Relaxed surfaces of Rh2HfGa (I4/mmm)

Miller indices refer to the conventional cell with roughly a = 4.2 Å, c = 7.0 Å. A slab's termination, or an adsorbate's site, needn't be the most stable one. Unless it was free, the lattice is the bulk crystal's, which may come from another functional.

A (112) slab with Cl added as an adsorbate (ClGa8Hf8Rh16), relaxed in r2SCAN with the first 16 atoms held:
33
Lattice="4.5577 5.9504 0 -4.5577 5.9504 0 0 0 21.7615" pbc="T T F"
Ga -2.139 5.95 6.157
Ga 2.419 5.95 6.157
Hf -2.136 2.975 6.29
Hf -2.136 8.926 6.29
Rh 0.139 1.428 6.392
Rh 0.139 4.522 6.392
Rh 0.139 7.378 6.392
Rh 0.139 10.473 6.392
Ga 0.156 2.975 8.448
Ga 0.156 8.926 8.448
Rh -2.127 4.465 8.504
Rh 2.431 4.465 8.504
Hf -4.403 5.95 8.516
Hf 0.155 5.95 8.516
Rh -2.127 7.435 8.504
Rh 2.431 7.435 8.504
Hf -2.117 2.975 10.735
Hf -2.117 8.926 10.735
Rh 0.164 1.475 10.752
Rh 0.163 4.466 10.753
Ga -2.077 5.951 10.806
Ga 2.4 5.951 10.807
Rh 0.163 7.434 10.753
Rh 0.164 10.426 10.752
Rh -2.106 4.411 12.84
Rh 2.447 4.411 12.84
Rh -2.106 7.491 12.841
Rh 2.447 7.491 12.84
Ga 0.17 2.967 13.043
Hf -4.388 5.95 12.972
Ga 0.17 8.935 13.044
Hf 0.168 5.951 13.266
Cl 0.158 5.951 15.607

A (112) slab with CO added as an adsorbate (CGa8Hf8ORh16), relaxed in r2SCAN with the first 16 atoms held:
34
Lattice="4.5577 5.9504 0 -4.5577 5.9504 0 0 0 21.7615" pbc="T T F"
Ga -2.139 5.95 6.157
Ga 2.419 5.95 6.157
Hf -2.136 2.975 6.29
Hf -2.136 8.926 6.29
Rh 0.139 1.428 6.392
Rh 0.139 4.522 6.392
Rh 0.139 7.378 6.392
Rh 0.139 10.473 6.392
Ga 0.156 2.975 8.448
Ga 0.156 8.926 8.448
Rh -2.127 4.465 8.504
Rh 2.431 4.465 8.504
Hf -4.403 5.95 8.516
Hf 0.155 5.95 8.516
Rh -2.127 7.435 8.504
Rh 2.431 7.435 8.504
Hf -2.111 2.989 10.741
Hf -2.11 8.909 10.732
Rh 0.121 1.482 10.792
Rh 0.18 4.459 10.761
Ga -2.112 5.942 10.792
Ga 2.447 5.934 10.791
Rh 0.218 7.433 10.791
Rh 0.159 10.41 10.762
Rh -2.104 4.386 12.86
Rh 2.45 4.376 12.861
Rh -2.104 7.464 12.856
Hf -4.346 5.901 12.995
Hf 0.135 5.901 12.993
Ga 0.211 2.977 13.052
Rh 2.451 7.362 13.056
Ga 0.134 8.931 13.051
C 2.441 7.079 14.903
O 2.433 6.981 16.051

A (112) slab with CO added as an adsorbate (CGa8Hf8ORh16), relaxed in r2SCAN with the first 16 atoms held:
34
Lattice="4.5577 5.9504 0 -4.5577 5.9504 0 0 0 21.7615" pbc="T T F"
Ga -2.139 5.95 6.157
Ga 2.419 5.95 6.157
Hf -2.136 2.975 6.29
Hf -2.136 8.926 6.29
Rh 0.139 1.428 6.392
Rh 0.139 4.522 6.392
Rh 0.139 7.378 6.392
Rh 0.139 10.473 6.392
Ga 0.156 2.975 8.448
Ga 0.156 8.926 8.448
Rh -2.127 4.465 8.504
Rh 2.431 4.465 8.504
Hf -4.403 5.95 8.516
Hf 0.155 5.95 8.516
Rh -2.127 7.435 8.504
Rh 2.431 7.435 8.504
Hf -2.081 2.988 10.725
Hf -2.083 8.914 10.728
Rh 0.19 1.49 10.757
Rh 0.243 4.479 10.81
Ga -2.078 5.956 10.79
Ga 2.46 5.959 10.795
Rh 0.209 7.438 10.766
Rh 0.16 10.42 10.781
Rh 2.471 7.522 12.845
Rh -2.073 4.428 12.854
Rh -2.076 7.515 12.853
Ga 0.162 2.957 13.025
Rh 2.546 4.522 13.01
Hf -4.306 5.992 13
Hf 0.09 6.017 13.073
Ga 0.23 8.937 13.051
C 1.927 5.232 14.614
O 1.101 5.68 15.341

A (112) slab with CO added as an adsorbate (CGa8Hf8ORh16), relaxed in r2SCAN with the first 16 atoms held:
34
Lattice="4.5577 5.9504 0 -4.5577 5.9504 0 0 0 21.7615" pbc="T T F"
Ga -2.139 5.95 6.157
Ga 2.419 5.95 6.157
Hf -2.136 2.975 6.29
Hf -2.136 8.926 6.29
Rh 0.139 1.428 6.392
Rh 0.139 4.522 6.392
Rh 0.139 7.378 6.392
Rh 0.139 10.473 6.392
Ga 0.156 2.975 8.448
Ga 0.156 8.926 8.448
Rh -2.127 4.465 8.504
Rh 2.431 4.465 8.504
Hf -4.403 5.95 8.516
Hf 0.155 5.95 8.516
Rh -2.127 7.435 8.504
Rh 2.431 7.435 8.504
Hf -2.107 2.958 10.724
Hf -2.106 8.944 10.723
Rh 0.203 1.489 10.775
Rh 0.145 4.461 10.775
Ga -2.107 5.951 10.79
Ga 2.45 5.95 10.785
Rh 0.145 7.44 10.775
Rh 0.203 10.412 10.775
Rh 2.46 4.379 12.857
Rh 2.46 7.52 12.855
Rh -2.097 4.512 12.955
Hf -4.457 5.952 12.996
Hf 0.261 5.952 12.996
Rh -2.097 7.388 12.959
Ga 0.18 2.976 13.079
Ga 0.182 8.927 13.079
C -2.098 5.955 14.454
O -2.084 5.944 15.63
